Relaxed structures from a DFT study of interstitial H in amorphous Ga-Zn oxide (Ga:Zn = 1:1)

They can include metastable forms and reference structures, such as a clean host or a free molecule. Learned potentials proposed many of the starting structures, and made any amorphous part.

A periodic cell (Ga36HO90Zn36, charge -1), relaxed in HSE06:
163
Lattice="12.6629 0 0 0 12.6629 0 0 0 12.6629" pbc="T T T"
Zn 4.106 6.548 0.045
O 10.974 8.449 0.032
O 12.035 12.017 0.006
Ga 1.319 5.102 0.201
O 0.848 6.88 0.287
Ga 0.532 10.603 0.265
Zn 2.342 0.48 0.417
O 9.269 0.863 0.43
O 6.542 1.56 0.366
Ga 3.565 9.912 0.364
O 2.261 11.178 0.441
Zn 7.629 12.481 0.371
O 3.571 1.999 0.48
Ga 10.899 0.405 1.085
O 11.975 1.921 1.214
O 7.991 3.782 1.223
Ga 12.281 7.866 1.218
O 8.857 6.341 1.442
Ga 6.985 6.302 1.476
Ga 7.673 9.522 1.541
O 0.528 4.187 1.594
Ga 9.569 4.564 1.6
O 0.433 9.461 1.686
O 7.066 11.219 1.702
O 4.194 6.482 2.046
O 6.557 8.107 1.971
O 3.822 9.305 2.027
O 1.521 0.675 2.174
Zn 6.869 2.576 2.168
Ga 3.875 2.238 2.283
Ga 0.763 2.417 2.434
O 5.171 3.492 2.37
O 9.247 9.217 2.482
O 11.584 6.94 2.585
O 10.476 12.224 2.652
O 4.376 0.511 2.81
Ga 4.9 8.037 2.776
Zn 1.989 9.358 2.878
O 10.555 4.214 3.037
Zn 9.762 7.372 3.018
O 2.482 3.06 3.082
Zn 12.29 5.171 3.092
O 6.494 5.635 3.129
Zn 6.109 12.221 3.131
Ga 4.663 5.061 3.156
Ga 10.064 10.563 3.408
Ga 2.7 12.623 3.404
O 7.339 1.19 3.481
Zn 9.14 0.478 3.804
O 2.627 10.856 3.897
O 0.05 2.629 4.135
O 1.435 7.991 4.104
O 11.423 9.971 4.429
O 9.048 6.425 4.481
Ga 7.626 5.337 4.576
O 4.9 8.279 4.577
O 5.995 11.027 4.622
O 8.866 11.345 4.586
Zn 10.092 3.401 4.738
O 8.084 3.576 4.725
O 3.772 5.276 4.727
Zn 1.735 3.519 4.84
O 0.702 5.295 4.863
Ga 12.607 8.63 4.943
Zn 4.304 10.209 4.936
O 2.373 0.588 5.075
Ga 7.014 2.128 5.126
Zn 2.344 6.572 5.079
Zn 12.272 1.226 5.223
O 10.219 1.405 5.246
O 5.292 2.566 5.3
Ga 7.522 10.574 5.567
O 11.4 7.446 5.672
O 7.797 8.731 5.688
Zn 1.709 11.421 5.655
Ga 6.189 7.762 5.843
Zn 3.872 1.38 5.923
O 6.601 5.952 5.97
Zn 9.374 7.542 6.026
Ga 12.07 5.767 6.074
Zn 4.517 4.186 6.18
O 10.844 4.399 6.213
O 0.621 9.792 6.245
Zn 11.548 10.864 6.214
O 0.057 12.433 6.256
O 7.679 0.945 6.399
O 2.736 3.097 6.446
O 3.274 10.491 6.543
Ga 9.495 0.605 6.781
O 2.172 7.153 6.99
O 4.701 0.181 7.169
O 10.087 11.566 7.201
Zn 2.151 9.059 7.345
O 7.224 11.061 7.323
O 5.526 8.216 7.447
Ga 6.454 0.051 7.629
Zn 7.024 5.049 7.736
Ga 10.057 4.876 7.816
O 9.268 6.598 7.766
O 8.519 3.873 7.876
O 5.281 4.221 7.908
O 11.96 5.977 7.928
Zn 0.632 0.181 8.048
H 12.483 9.011 8.029
Ga 1.913 3.028 8.061
Ga 3.765 11.383 8.072
O 0.335 2.136 8.154
O 9.796 1.237 8.524
Zn 6.525 9.552 8.47
Ga 2.243 6.351 8.605
Ga 12.108 7.668 8.657
O 2.446 12.531 8.7
O 1.617 4.644 8.796
Zn 5.307 6.896 8.842
O 6.614 1.299 9
Zn 8.229 2.355 9.031
Zn 5.234 2.652 8.978
O 2.883 9.744 9.054
O 5.307 11.122 9.11
Zn 10.374 11.773 9.086
Zn 11.356 2.233 9.18
O 3.192 2.581 9.39
Ga 8.851 7.264 9.429
O 10.789 4.242 9.517
O 7.024 6.112 9.464
O 12.19 12.253 9.487
O 3.726 6.177 9.614
O 7.982 8.846 9.631
Zn 12.653 5.011 9.773
O 0.87 7.008 9.772
O 10.727 7.977 9.835
Ga 2.852 0.915 10.115
O 5.467 8.397 10.139
Ga 3.957 9.275 10.396
Zn 3.472 4.409 10.461
O 10.161 10.735 10.688
O 8.219 3.437 10.826
Ga 5.576 11.838 10.763
O 5.265 3.504 10.935
Zn 6.684 4.856 10.929
Zn 8.345 10.24 10.941
O 4.498 0.655 10.961
Ga 9.669 4.566 10.957
Ga 11.216 9.303 11.046
Ga 12.451 0.306 11.102
O 11.459 1.861 11.12
O 9.073 6.284 11.05
O 7.288 11.79 11.263
O 1.535 0.824 11.359
Zn 1.377 7.93 11.385
Zn 6.755 7.863 11.354
O 0.351 9.624 11.365
O 0.361 4.234 11.532
O 4.617 10.536 11.692
O 3.228 8.351 11.962
Ga 5.062 2.075 12.088
O 3.015 5.073 12.238
Ga 11.92 3.091 12.449
Zn 8.328 2.413 12.466
O 6.181 6.238 12.454
O 8.008 8.904 12.462
O 10.426 4.214 12.616
Zn 9.402 7.443 12.569

A periodic cell (Ga36HO90Zn36, charge -1), relaxed in r2SCAN:
163
Lattice="12.6629 0 0 0 12.6629 0 0 0 12.6629" pbc="T T T"
O 11.039 8.498 0.05
O 12.038 12.074 0.05
Zn 4.15 6.514 0.059
Ga 1.279 5.174 0.289
O 9.256 0.947 0.44
O 6.522 1.585 0.385
O 0.884 6.976 0.422
Ga 3.66 9.978 0.432
Ga 0.605 10.714 0.364
Zn 7.657 12.513 0.353
Zn 2.276 0.545 0.487
O 2.351 11.248 0.526
O 3.509 2.026 0.571
Ga 10.888 0.479 1.099
O 11.931 2.032 1.208
O 7.942 3.847 1.281
Ga 12.306 7.988 1.3
O 8.895 6.381 1.424
Ga 7.578 9.523 1.404
Ga 7.004 6.26 1.481
Ga 9.562 4.586 1.616
O 7.003 11.235 1.632
O 0.502 4.309 1.722
O 0.449 9.582 1.79
O 6.55 8.081 1.949
O 4.172 6.494 2.064
O 3.877 9.381 2.116
O 1.397 0.688 2.237
Zn 6.854 2.582 2.203
Ga 3.836 2.252 2.376
O 5.151 3.49 2.41
O 9.166 9.245 2.358
Ga 0.683 2.486 2.481
O 10.432 12.282 2.647
O 11.63 7.237 2.835
Ga 4.912 8.03 2.794
O 4.301 0.518 2.908
Zn 2.04 9.351 2.928
Zn 9.667 7.447 3.02
O 10.558 4.333 3.072
Zn 6.075 12.241 3.094
O 2.411 3.035 3.169
Ga 4.658 5.078 3.171
Zn 12.27 5.321 3.176
O 6.489 5.65 3.165
Ga 9.963 10.594 3.294
O 7.296 1.189 3.505
Ga 2.589 12.657 3.479
Zn 9.118 0.518 3.85
O 2.574 10.876 3.965
O 1.435 7.938 4.063
O 12.599 2.636 4.198
O 11.267 9.889 4.322
O 8.993 6.446 4.459
O 5.996 10.998 4.545
Ga 7.619 5.298 4.611
O 4.874 8.274 4.606
Ga 12.398 8.431 4.592
O 8.839 11.349 4.562
Zn 10.189 3.372 4.744
O 8.115 3.544 4.747
O 3.754 5.27 4.728
Zn 1.647 3.553 4.898
O 0.661 5.323 4.919
Zn 4.293 10.273 4.875
Zn 2.33 6.563 5.095
O 2.261 0.575 5.179
Ga 6.982 2.13 5.178
Zn 12.369 1.167 5.276
O 10.221 1.395 5.28
O 5.253 2.584 5.36
Ga 7.5 10.562 5.535
O 11.337 7.388 5.677
O 7.771 8.709 5.726
Ga 6.176 7.732 5.837
Zn 1.678 11.29 5.751
Zn 3.803 1.404 5.951
O 6.605 5.936 6.029
Zn 9.368 7.523 6.021
O 0.423 9.68 6.033
Zn 11.379 10.808 6.085
Zn 4.439 4.221 6.212
Ga 12.07 5.769 6.212
O 10.832 4.389 6.301
O 0.002 12.308 6.276
O 7.623 0.919 6.44
O 2.666 3.138 6.481
O 3.299 10.392 6.555
Ga 9.452 0.626 6.813
H 0.509 9.206 6.913
O 2.59 6.945 7.032
O 4.625 0.145 7.143
O 10.034 11.566 7.205
O 7.175 11.022 7.279
O 5.407 8.213 7.437
Zn 3.385 8.634 7.388
Ga 6.372 12.657 7.688
Ga 9.882 4.778 7.815
Zn 6.888 5.04 7.83
O 9.35 6.577 7.781
O 8.348 3.819 7.858
Zn 0.604 0.14 8.047
O 5.13 4.25 7.969
O 12.338 6.082 7.986
O 0.304 2.12 8.117
Ga 1.888 3.025 8.127
Ga 3.762 11.336 8.112
O 9.758 1.287 8.539
Ga 12.562 7.973 8.501
Zn 6.593 9.548 8.484
Ga 2.293 6.322 8.719
O 2.367 12.352 8.778
Zn 5.301 6.879 8.906
O 6.533 1.293 9.038
Zn 5.139 2.623 8.969
Zn 8.155 2.319 9.075
Zn 11.333 2.273 9.149
O 1.774 4.576 9.1
O 3.187 9.629 9.083
O 5.404 11.256 9.082
Zn 10.37 11.682 9.076
O 3.177 2.396 9.332
Ga 9.39 7.534 9.34
O 8.22 8.905 9.436
O 10.731 4.31 9.482
O 12.152 12.259 9.497
O 6.883 5.992 9.602
Zn 12.63 5.182 9.791
O 3.759 6.295 9.821
O 11.092 8.133 9.762
O 1.012 7.073 9.888
Ga 2.825 0.794 10.144
O 5.736 8.481 10.095
Zn 3.359 4.425 10.528
Ga 4.154 9.175 10.524
O 10.191 10.75 10.745
O 8.164 3.488 10.837
Ga 5.633 11.862 10.789
Ga 9.581 4.68 10.912
O 9.172 6.477 10.942
Zn 8.35 10.205 10.907
O 5.099 3.432 10.959
Zn 6.514 4.718 10.995
Ga 12.416 0.328 11.106
O 4.441 0.58 11.072
O 11.444 1.903 11.087
Zn 7.029 7.502 11.094
Ga 11.37 9.405 11.088
O 7.369 11.818 11.235
O 1.503 0.824 11.396
Zn 1.478 7.981 11.488
O 0.487 9.716 11.472
O 0.268 4.386 11.588
O 4.753 10.518 11.751
O 3.349 8.359 12.066
Ga 4.981 2.033 12.153
O 2.976 5.069 12.332
Ga 11.845 3.155 12.393
O 7.973 8.854 12.356
Zn 8.297 2.487 12.489
O 6.193 6.145 12.473
O 10.326 4.251 12.582
Zn 9.442 7.534 12.589

A periodic cell (Ga36HO90Zn36, charge -1), relaxed in HSE06:
163
Lattice="12.6629 0 0 0 12.6629 0 0 0 12.6629" pbc="T T T"
O 11.036 8.479 0.045
O 12.043 12.074 0.049
Zn 4.147 6.513 0.064
Ga 1.276 5.172 0.287
Zn 7.651 12.508 0.343
O 9.268 0.918 0.412
O 6.523 1.581 0.375
O 0.883 6.97 0.421
Ga 3.643 9.968 0.425
Ga 0.597 10.707 0.357
Zn 2.292 0.534 0.48
O 2.34 11.234 0.523
O 3.526 2.016 0.561
Ga 10.888 0.471 1.097
O 11.931 2.022 1.21
O 7.974 3.799 1.288
Ga 12.306 7.98 1.294
O 8.881 6.369 1.425
Ga 7.592 9.525 1.416
Ga 6.994 6.295 1.486
Ga 9.56 4.582 1.618
O 7.016 11.233 1.637
O 0.502 4.294 1.711
O 0.442 9.574 1.778
O 6.55 8.098 1.964
O 4.194 6.496 2.067
O 3.863 9.363 2.1
O 1.417 0.692 2.229
Zn 6.841 2.576 2.196
Ga 3.832 2.251 2.363
O 5.144 3.487 2.417
O 9.173 9.246 2.367
Ga 0.688 2.476 2.478
O 10.426 12.276 2.643
O 11.629 7.217 2.811
Ga 4.909 8.038 2.796
O 4.304 0.52 2.893
Zn 2.028 9.353 2.926
Zn 9.68 7.435 3.013
O 10.549 4.335 3.077
Zn 6.08 12.241 3.097
O 2.413 3.034 3.156
Ga 4.664 5.077 3.169
Zn 12.271 5.31 3.17
O 6.495 5.639 3.151
Ga 9.97 10.591 3.301
O 7.301 1.195 3.513
Ga 2.602 12.655 3.47
Zn 9.115 0.504 3.858
O 2.585 10.877 3.951
O 1.424 7.94 4.065
O 12.616 2.619 4.19
O 11.278 9.895 4.323
O 8.974 6.463 4.458
Ga 7.609 5.312 4.61
O 4.889 8.286 4.602
Ga 12.405 8.443 4.613
O 6 11.013 4.561
O 8.843 11.339 4.566
O 3.763 5.276 4.722
Zn 10.154 3.398 4.759
O 8.097 3.56 4.762
Zn 1.644 3.537 4.891
O 0.657 5.315 4.921
Zn 4.297 10.278 4.878
Zn 2.319 6.554 5.099
O 2.288 0.564 5.166
Ga 6.984 2.131 5.178
Zn 12.317 1.167 5.275
O 10.21 1.404 5.286
O 5.259 2.576 5.361
Ga 7.5 10.569 5.545
O 11.334 7.384 5.66
O 7.763 8.721 5.746
Zn 1.692 11.302 5.738
Ga 6.174 7.744 5.845
Zn 3.812 1.397 5.953
O 6.609 5.954 6.027
Zn 9.36 7.519 6.027
O 0.435 9.69 6.03
Zn 11.396 10.819 6.089
Zn 4.433 4.206 6.205
Ga 12.07 5.774 6.209
O 10.827 4.404 6.305
O 0.017 12.318 6.273
O 7.629 0.924 6.44
O 2.66 3.133 6.481
O 3.305 10.401 6.556
Ga 9.45 0.63 6.822
H 0.515 9.228 6.906
O 2.579 6.955 7.032
O 4.633 0.146 7.154
O 10.045 11.579 7.207
O 7.182 11.033 7.288
O 5.4 8.217 7.44
Zn 3.375 8.644 7.395
Ga 6.376 0 7.69
Ga 9.894 4.79 7.826
Zn 6.893 5.04 7.828
O 9.357 6.583 7.79
O 8.363 3.836 7.873
O 5.141 4.246 7.956
O 12.343 6.082 7.976
Zn 0.606 0.148 8.051
O 0.309 2.125 8.122
Ga 1.889 3.027 8.127
Ga 3.763 11.341 8.112
O 9.762 1.298 8.534
Ga 12.553 7.986 8.492
Zn 6.587 9.547 8.485
Ga 2.266 6.321 8.707
O 2.375 12.363 8.773
Zn 5.287 6.883 8.916
O 6.54 1.302 9.025
Zn 5.137 2.63 8.972
Zn 8.162 2.327 9.073
O 1.766 4.574 9.092
O 3.18 9.641 9.084
O 5.399 11.25 9.082
Zn 10.386 11.684 9.079
Zn 11.341 2.269 9.161
O 3.174 2.4 9.332
Ga 9.386 7.528 9.35
O 10.735 4.316 9.489
O 8.198 8.879 9.464
O 12.152 12.285 9.507
O 6.867 5.994 9.602
Zn 12.631 5.191 9.794
O 3.734 6.296 9.8
O 11.08 8.122 9.768
O 0.996 7.065 9.885
Ga 2.83 0.799 10.138
O 5.714 8.483 10.101
Zn 3.357 4.438 10.524
Ga 4.14 9.186 10.521
O 10.191 10.728 10.734
O 8.175 3.489 10.846
Ga 5.622 11.85 10.785
Ga 9.59 4.673 10.92
O 9.168 6.462 10.941
Zn 8.354 10.195 10.922
O 5.103 3.438 10.961
Zn 6.525 4.72 11.003
Ga 12.427 0.338 11.116
O 4.45 0.583 11.056
O 11.463 1.912 11.099
Zn 7.024 7.513 11.082
Ga 11.364 9.387 11.088
O 7.351 11.797 11.237
O 1.516 0.813 11.393
Zn 1.469 7.972 11.483
O 0.474 9.706 11.475
O 0.266 4.385 11.596
O 4.728 10.524 11.749
Ga 4.99 2.03 12.139
O 3.341 8.362 12.054
O 2.971 5.073 12.332
Ga 11.851 3.159 12.409
O 7.975 8.848 12.373
Zn 8.311 2.472 12.492
O 6.197 6.154 12.481
O 10.334 4.255 12.588
Zn 9.437 7.519 12.588

A periodic cell (Ga36HO90Zn36, charge -1), relaxed in r2SCAN:
163
Lattice="12.6629 0 0 0 12.6629 0 0 0 12.6629" pbc="T T T"
Ga 1.343 5.179 0.05
O 0.969 6.986 0.058
O 12.08 12.029 0.069
O 4.483 8.268 0.159
Zn 4.168 6.367 0.276
Ga 0.575 10.586 0.289
Zn 7.644 12.405 0.343
Zn 2.392 0.336 0.419
O 9.276 0.795 0.396
O 6.579 1.52 0.367
O 3.579 1.884 0.438
Ga 3.784 9.925 0.635
O 2.303 11.058 0.726
Ga 12.265 7.831 0.97
Ga 10.896 0.386 1.119
O 11.897 1.954 1.232
O 8.07 3.717 1.272
O 0.503 4.15 1.387
O 8.912 6.335 1.418
Ga 9.634 4.571 1.586
Ga 7.063 6.247 1.588
O 0.322 9.399 1.671
Ga 7.734 9.47 1.679
O 7.073 11.169 1.723
O 1.47 0.668 2.126
Ga 3.821 2.198 2.236
Zn 6.87 2.549 2.166
O 6.632 8.035 2.186
O 5.138 3.433 2.3
O 4.065 6.417 2.25
O 11.621 6.81 2.301
Ga 0.703 2.382 2.412
O 3.861 9.492 2.439
O 9.372 9.174 2.543
O 10.504 12.205 2.706
O 4.31 0.471 2.837
Ga 4.873 7.988 2.803
Zn 1.802 9.393 2.923
O 2.426 3.064 3.023
O 10.615 4.211 3.04
Zn 12.353 5.143 2.96
Zn 9.924 7.285 3.061
Zn 6.096 12.227 3.092
Ga 4.635 4.944 3.22
O 6.459 5.495 3.164
Ga 2.593 12.642 3.401
O 7.337 1.15 3.491
Ga 10.18 10.528 3.493
Zn 9.126 0.406 3.853
O 2.358 10.913 3.967
O 0.038 2.521 4.161
O 8.89 6.433 4.394
O 1.415 8.151 4.362
O 5.951 10.987 4.54
Ga 7.577 5.253 4.622
O 11.565 10.071 4.597
Zn 4.21 10.211 4.602
O 8.882 11.259 4.616
Zn 10.153 3.286 4.681
O 0.692 5.281 4.734
O 4.791 8.204 4.656
Zn 1.722 3.494 4.822
O 8.136 3.522 4.755
O 3.694 5.174 4.762
Zn 2.347 6.561 5.007
O 2.322 0.67 5.079
Ga 7.008 2.114 5.131
O 5.3 2.659 5.212
O 11.19 7.285 5.23
Ga 12.501 8.571 5.162
Zn 12.34 1.065 5.258
O 10.28 1.327 5.276
Ga 7.455 10.541 5.525
O 7.685 8.694 5.737
Zn 3.876 1.486 5.828
Zn 1.785 11.518 5.753
Ga 11.969 5.705 5.879
Ga 6.11 7.712 5.869
O 6.527 5.905 6.014
Zn 9.252 7.492 5.963
Zn 4.477 4.211 6.241
O 10.806 4.326 6.181
O 0.09 12.197 6.324
O 7.686 0.956 6.416
O 2.714 3.088 6.439
O 3.348 10.543 6.433
Zn 11.397 10.736 6.49
Ga 9.496 0.675 6.849
O 2.465 7.13 6.907
O 12.529 9.135 6.987
O 4.736 0.348 7.11
Zn 3.414 8.738 7.159
O 7.144 11.043 7.257
O 9.996 11.635 7.338
O 5.335 8.23 7.475
Ga 6.476 0.052 7.673
O 11.871 6.159 7.68
O 9.156 6.611 7.707
Ga 10.021 4.927 7.755
Zn 6.945 4.982 7.767
O 8.498 3.895 7.887
O 5.237 4.128 7.948
Ga 3.832 11.567 7.937
Ga 1.857 3.039 8.044
Zn 0.561 0.131 8.121
O 0.308 2.071 8.102
Ga 12.144 7.881 8.316
O 1.41 4.715 8.52
Ga 2.236 6.337 8.515
Zn 6.437 9.623 8.513
O 9.818 1.312 8.593
O 2.434 12.538 8.67
O 3.063 9.809 8.909
O 6.679 1.302 9.031
Zn 5.236 2.574 9.022
H 2.117 9.967 9.038
O 5.339 11.285 9.004
Zn 8.239 2.413 9.082
Zn 5.281 6.963 9.053
Zn 11.392 2.328 9.2
Zn 10.245 11.85 9.23
Ga 8.564 7.235 9.345
O 3.102 2.643 9.427
O 10.822 4.318 9.431
O 10.861 8.434 9.441
O 6.962 6.082 9.469
O 0.84 7.192 9.502
O 7.972 8.925 9.469
O 3.677 6.092 9.586
O 12.144 12.172 9.551
Zn 12.601 5.221 9.662
Ga 2.837 0.935 10.11
O 5.375 8.56 10.198
Zn 3.564 4.379 10.498
Ga 3.668 9.044 10.708
O 4.535 0.708 10.846
O 10.044 10.836 10.838
Ga 5.464 11.758 10.766
O 5.321 3.48 10.947
O 8.27 3.495 10.865
Ga 9.732 4.633 10.915
O 9.246 6.388 10.874
Ga 11.23 9.43 10.923
Zn 8.269 10.129 10.947
Zn 6.725 4.871 11.048
Ga 12.437 0.298 11.142
O 11.562 1.924 11.126
Zn 1.552 8.109 11.166
O 0.357 9.744 11.328
O 7.167 11.661 11.299
O 1.567 0.676 11.371
O 0.365 4.346 11.381
O 4.314 10.654 11.679
Zn 6.222 8.108 11.875
Ga 5.1 2.031 12.083
O 3.093 4.98 12.292
Zn 8.385 2.393 12.477
Ga 12.004 3.188 12.468
Zn 9.309 7.459 12.497
O 10.945 8.4 12.476
O 7.902 8.875 12.543
O 10.475 4.281 12.581
O 6.27 6.116 12.571

A periodic cell (Ga36HO90Zn36, charge -1), relaxed in HSE06:
163
Lattice="12.6629 0 0 0 12.6629 0 0 0 12.6629" pbc="T T T"
Ga 1.331 5.181 0.052
O 0.966 6.986 0.071
O 12.088 12.034 0.07
O 4.483 8.262 0.176
Zn 4.166 6.358 0.285
Ga 0.577 10.588 0.29
Zn 7.644 12.403 0.326
Zn 2.402 0.338 0.412
O 9.286 0.78 0.376
O 6.582 1.521 0.358
O 3.594 1.885 0.434
Ga 3.772 9.915 0.629
O 2.305 11.056 0.707
Ga 12.265 7.836 0.975
Ga 10.897 0.383 1.116
O 11.9 1.949 1.231
O 8.088 3.689 1.281
O 0.497 4.146 1.386
O 8.903 6.325 1.413
Ga 9.63 4.567 1.587
Ga 7.058 6.266 1.589
O 0.329 9.401 1.666
Ga 7.737 9.476 1.672
O 7.083 11.172 1.718
O 1.483 0.67 2.117
Ga 3.816 2.203 2.228
Zn 6.857 2.549 2.159
O 6.631 8.046 2.182
O 5.131 3.433 2.32
O 4.081 6.42 2.255
O 11.618 6.818 2.304
Ga 0.702 2.373 2.409
O 3.85 9.488 2.43
O 9.369 9.184 2.539
O 10.499 12.204 2.702
O 4.31 0.478 2.821
Ga 4.872 7.999 2.792
Zn 1.798 9.389 2.936
O 2.418 3.058 3.012
O 10.606 4.216 3.043
Zn 12.344 5.146 2.958
Zn 9.914 7.289 3.05
Zn 6.099 12.23 3.087
Ga 4.642 4.952 3.225
O 6.466 5.493 3.154
Ga 2.602 12.644 3.389
O 7.338 1.158 3.496
Ga 10.177 10.532 3.49
Zn 9.123 0.401 3.858
O 2.369 10.919 3.959
O 0.044 2.502 4.153
O 8.886 6.445 4.392
O 1.397 8.148 4.369
O 5.952 10.999 4.542
Ga 7.575 5.266 4.615
O 4.809 8.217 4.644
O 11.552 10.064 4.596
Zn 4.217 10.213 4.608
O 8.879 11.256 4.612
Zn 10.133 3.307 4.692
O 0.679 5.274 4.744
Zn 1.712 3.479 4.814
O 8.123 3.536 4.764
O 3.698 5.181 4.758
Zn 2.327 6.551 5.022
O 2.34 0.669 5.062
Ga 7.011 2.118 5.13
O 5.304 2.648 5.221
O 11.188 7.281 5.249
Ga 12.487 8.568 5.167
Zn 12.307 1.058 5.252
O 10.267 1.333 5.281
Ga 7.452 10.547 5.524
O 7.68 8.705 5.745
Zn 1.797 11.531 5.739
Zn 3.879 1.48 5.832
Ga 11.964 5.706 5.89
Ga 6.11 7.722 5.866
O 6.54 5.924 6.008
Zn 9.243 7.489 5.972
Zn 4.464 4.194 6.233
O 10.8 4.333 6.193
O 0.102 12.202 6.323
O 7.688 0.964 6.416
O 2.702 3.083 6.438
O 3.346 10.542 6.438
Zn 11.41 10.743 6.488
Ga 9.491 0.675 6.854
O 2.469 7.128 6.916
O 12.523 9.13 6.985
O 4.736 0.338 7.111
Zn 3.415 8.738 7.168
O 7.147 11.057 7.252
O 10.008 11.644 7.337
O 5.336 8.234 7.472
Ga 6.474 0.061 7.665
O 11.889 6.157 7.687
O 9.168 6.606 7.718
Ga 10.012 4.92 7.763
Zn 6.938 4.98 7.755
O 8.491 3.898 7.894
O 5.235 4.128 7.935
Ga 3.836 11.561 7.936
Ga 1.86 3.041 8.048
Zn 0.569 0.138 8.123
O 0.316 2.076 8.114
Ga 12.152 7.88 8.316
O 1.427 4.71 8.544
Ga 2.235 6.337 8.521
Zn 6.448 9.626 8.5
O 9.819 1.317 8.589
O 2.442 12.532 8.67
O 3.063 9.812 8.911
O 6.674 1.309 9.017
Zn 5.232 2.585 9.02
H 2.123 9.972 9.046
O 5.338 11.277 9.001
Zn 8.242 2.411 9.085
Zn 5.279 6.973 9.058
Zn 11.396 2.323 9.208
Zn 10.26 11.854 9.232
Ga 8.543 7.218 9.345
O 3.105 2.633 9.424
O 10.816 4.32 9.432
O 10.883 8.433 9.447
O 6.953 6.075 9.463
O 0.846 7.195 9.498
O 7.971 8.912 9.463
O 3.68 6.091 9.581
O 12.149 12.196 9.558
Zn 12.6 5.223 9.658
Ga 2.845 0.929 10.104
O 5.378 8.558 10.206
Zn 3.56 4.382 10.501
Ga 3.674 9.049 10.705
O 4.536 0.695 10.849
O 10.047 10.82 10.827
Ga 5.464 11.747 10.761
O 5.316 3.476 10.948
O 8.276 3.493 10.87
Ga 9.732 4.63 10.917
O 9.233 6.38 10.871
Ga 11.233 9.422 10.927
Zn 8.274 10.119 10.94
Zn 6.727 4.865 11.049
O 11.58 1.931 11.134
Ga 12.45 0.307 11.15
Zn 1.544 8.107 11.172
O 0.351 9.744 11.337
O 7.165 11.649 11.29
O 1.578 0.676 11.364
O 0.343 4.362 11.391
O 4.331 10.645 11.686
Zn 6.212 8.108 11.888
Ga 5.106 2.022 12.073
O 3.076 4.988 12.288
Zn 8.395 2.387 12.483
Ga 12.001 3.194 12.477
Zn 9.31 7.454 12.492
O 10.948 8.389 12.475
O 7.901 8.871 12.544
O 10.467 4.276 12.583
O 6.27 6.11 12.577
